Relaxed structures from a DFT study of these cases:
- Ta in place of one Si atom in the top plane of the Ru/Si-terminated CsCl-type RuSi(110) surface
- Ta in place of one Si atom 2.1 Å below the Ru/Si-terminated CsCl-type RuSi(110) surface
- Ta in place of one Si atom 4.2 Å below the Ru/Si-terminated CsCl-type RuSi(110) surface

They can include metastable forms, forms that only their symmetry keeps from distorting, and reference structures, such as a clean host or a free molecule. Many lattices were held, and may come from another functional. Learned potentials proposed many of the starting structures, and made any amorphous part.

A slab (36 Ru, 35 Si and 1 Ta atoms), relaxed in rev-vdW-DF2 with the first 24 atoms held:
72
Lattice="8.7915 0 0 -2.9305 8.2887 0 0 0 23.9" pbc="T T F"
Ru 4.396 0 5.5
Si 1.954 0.691 5.5
Ru -0.488 1.381 5.5
Si 5.861 2.072 5.5
Ru 3.419 2.763 5.5
Si 0.977 3.454 5.5
Ru -1.465 4.144 5.5
Si 4.884 4.835 5.5
Ru 2.442 5.526 5.5
Si 0 6.216 5.5
Ru -2.442 6.907 5.5
Si 3.907 7.598 5.5
Si 0 0 7.572
Ru 6.349 0.691 7.572
Si 3.907 1.381 7.572
Ru 1.465 2.072 7.572
Si -0.977 2.763 7.572
Ru 5.373 3.454 7.572
Si 2.93 4.144 7.572
Ru 0.488 4.835 7.572
Si -1.954 5.526 7.572
Ru 4.396 6.216 7.572
Si 1.954 6.907 7.572
Ru -0.489 7.598 7.572
Ru 4.395 0 9.637
Si 1.951 0.689 9.648
Ru -0.48 1.384 9.629
Si 5.863 2.066 9.643
Ru 3.406 2.756 9.632
Si 0.98 3.451 9.643
Ru -1.465 4.145 9.617
Si 4.882 4.838 9.643
Ru 2.455 5.533 9.633
Si -0.002 6.223 9.643
Ru 6.341 6.906 9.629
Si 3.91 7.6 9.648
Si 0 0 11.744
Ru 6.374 0.698 11.698
Si 3.907 1.382 11.727
Ru 1.45 2.07 11.727
Si 7.805 2.781 11.702
Ru 5.36 3.45 11.673
Si 2.931 4.144 11.719
Ru 0.501 4.839 11.674
Si -1.944 5.508 11.703
Ru 4.41 6.22 11.727
Si 1.954 6.907 11.727
Ru -0.514 7.592 11.698
Ru 4.396 0 13.685
Ru 3.437 2.769 13.727
Ru -1.466 4.145 13.677
Ru 2.425 5.519 13.727
Ru 8.286 1.376 13.774
Si 5.852 2.083 13.829
Si 0.963 3.481 13.815
Si 4.898 4.81 13.815
Si 0.01 6.207 13.829
Ru -2.425 6.914 13.774
Si 1.97 0.701 13.871
Si 3.891 7.59 13.871
Ru 6.24 0.684 15.784
Ru 1.491 2.163 15.767
Ru 5.432 3.474 15.766
Ru 0.428 4.818 15.766
Ru 4.37 6.128 15.767
Ru -0.38 7.608 15.784
Ta 0 0.002 16.004
Si 3.862 1.495 15.958
Si 2.93 4.146 16.037
Si 1.998 6.797 15.957
Si 7.809 2.692 16.056
Si -1.949 5.6 16.056

A slab (36 Ru, 35 Si and 1 Ta atoms), relaxed in rev-vdW-DF2 with the first 24 atoms held:
72
Lattice="8.7915 0 0 -2.9305 8.2887 0 0 0 23.9" pbc="T T F"
Ru 4.396 0 5.5
Si 1.954 0.691 5.5
Ru -0.488 1.381 5.5
Si 5.861 2.072 5.5
Ru 3.419 2.763 5.5
Si 0.977 3.454 5.5
Ru -1.465 4.144 5.5
Si 4.884 4.835 5.5
Ru 2.442 5.526 5.5
Si 0 6.216 5.5
Ru -2.442 6.907 5.5
Si 3.907 7.598 5.5
Si 0 0 7.572
Ru 6.349 0.691 7.572
Si 3.907 1.381 7.572
Ru 1.465 2.072 7.572
Si -0.977 2.763 7.572
Ru 5.373 3.454 7.572
Si 2.93 4.144 7.572
Ru 0.488 4.835 7.572
Si -1.954 5.526 7.572
Ru 4.396 6.216 7.572
Si 1.954 6.907 7.572
Ru -0.489 7.598 7.572
Ru 4.393 -0.001 9.634
Si 1.954 0.691 9.639
Ru -0.486 1.382 9.634
Si 5.858 2.067 9.645
Ru 3.415 2.761 9.635
Si 0.972 3.466 9.629
Ru 7.321 4.142 9.632
Si 4.884 4.835 9.642
Ru 2.447 5.528 9.632
Si 0.004 6.204 9.629
Ru -2.439 6.909 9.635
Si 3.911 7.603 9.645
Ru 6.349 0.691 11.698
Ru 1.453 2.1 11.672
Si 7.804 2.77 11.728
Ru 5.365 3.45 11.699
Si 2.929 4.159 11.726
Ru 0.488 4.835 11.7
Si 6.84 5.511 11.726
Ru 4.403 6.221 11.699
Si 1.965 6.9 11.728
Ru -0.477 7.57 11.672
Si 0.012 0.007 11.751
Si 3.895 1.374 11.751
Ru 7.321 4.14 13.745
Ru 2.447 5.53 13.745
Ru 8.234 1.394 13.761
Ru 3.446 2.815 13.755
Ru 6.323 6.854 13.754
Ru 1.534 8.275 13.761
Ta 1.954 0.691 13.893
Si 5.839 2.092 13.866
Si 0.974 3.448 13.858
Si 4.884 4.835 13.861
Si 0.003 6.222 13.857
Si 3.929 7.577 13.866
Ru 6.349 0.691 15.8
Ru 5.343 3.452 15.801
Ru 0.489 4.835 15.782
Ru 4.426 6.218 15.802
Ru 1.434 2.135 15.895
Ru -0.457 7.536 15.895
Si 0.02 0.009 15.972
Si 3.887 1.373 15.972
Si 7.772 2.799 16.003
Si 2.927 4.196 16.013
Si 6.841 5.475 16.013
Si 1.996 6.872 16.003

A slab (36 Ru, 35 Si and 1 Ta atoms), relaxed in rev-vdW-DF2 with the first 24 atoms held:
72
Lattice="8.7915 0 0 -2.9305 8.2887 0 0 0 23.9" pbc="T T F"
Ru 4.396 0 5.5
Si 1.954 0.691 5.5
Ru -0.488 1.381 5.5
Si 5.861 2.072 5.5
Ru 3.419 2.763 5.5
Si 0.977 3.454 5.5
Ru -1.465 4.144 5.5
Si 4.884 4.835 5.5
Ru 2.442 5.526 5.5
Si 0 6.216 5.5
Ru -2.442 6.907 5.5
Si 3.907 7.598 5.5
Si 0 0 7.572
Ru 6.349 0.691 7.572
Si 3.907 1.381 7.572
Ru 1.465 2.072 7.572
Si -0.977 2.763 7.572
Ru 5.373 3.454 7.572
Si 2.93 4.144 7.572
Ru 0.488 4.835 7.572
Si -1.954 5.526 7.572
Ru 4.396 6.216 7.572
Si 1.954 6.907 7.572
Ru -0.489 7.598 7.572
Ru 4.396 0 9.645
Si 1.954 0.676 9.646
Ru -0.485 1.383 9.637
Si 5.872 2.064 9.648
Ru 3.427 2.734 9.608
Ru -1.465 4.144 9.643
Ru 2.433 5.555 9.608
Si -0.012 6.225 9.648
Ru 6.345 6.906 9.637
Si 3.906 7.613 9.646
Si 0.982 3.458 9.658
Si 4.879 4.831 9.658
Ru 6.346 0.691 11.717
Ru 1.433 2.023 11.718
Ru 5.43 3.438 11.719
Ru 0.43 4.851 11.719
Ru 4.426 6.266 11.717
Ru -0.487 7.599 11.716
Si 0 0 11.752
Si 3.91 1.379 11.756
Si -0.961 2.746 11.754
Ta 2.93 4.144 11.78
Si 6.821 5.542 11.754
Si 1.95 6.909 11.756
Ru 4.394 0 13.76
Ru -0.483 1.382 13.764
Ru 3.436 2.71 13.836
Ru 7.325 4.143 13.757
Ru 2.422 5.579 13.836
Ru 6.342 6.905 13.763
Si 1.95 0.671 13.891
Si 5.877 2.061 13.889
Si 0.979 3.457 13.887
Si 4.88 4.831 13.887
Si -0.018 6.226 13.889
Si 3.909 7.616 13.891
Ru 6.357 0.694 15.824
Ru 1.463 2.069 15.817
Ru 5.377 3.452 15.816
Ru 0.48 4.836 15.816
Ru 4.394 6.217 15.817
Ru -0.499 7.594 15.823
Si 8.79 -0.001 16.015
Si -0.976 2.765 16.004
Si 2.929 4.144 16.021
Si 6.833 5.522 16.004
Si 3.918 1.343 16.054
Si 1.94 6.945 16.054
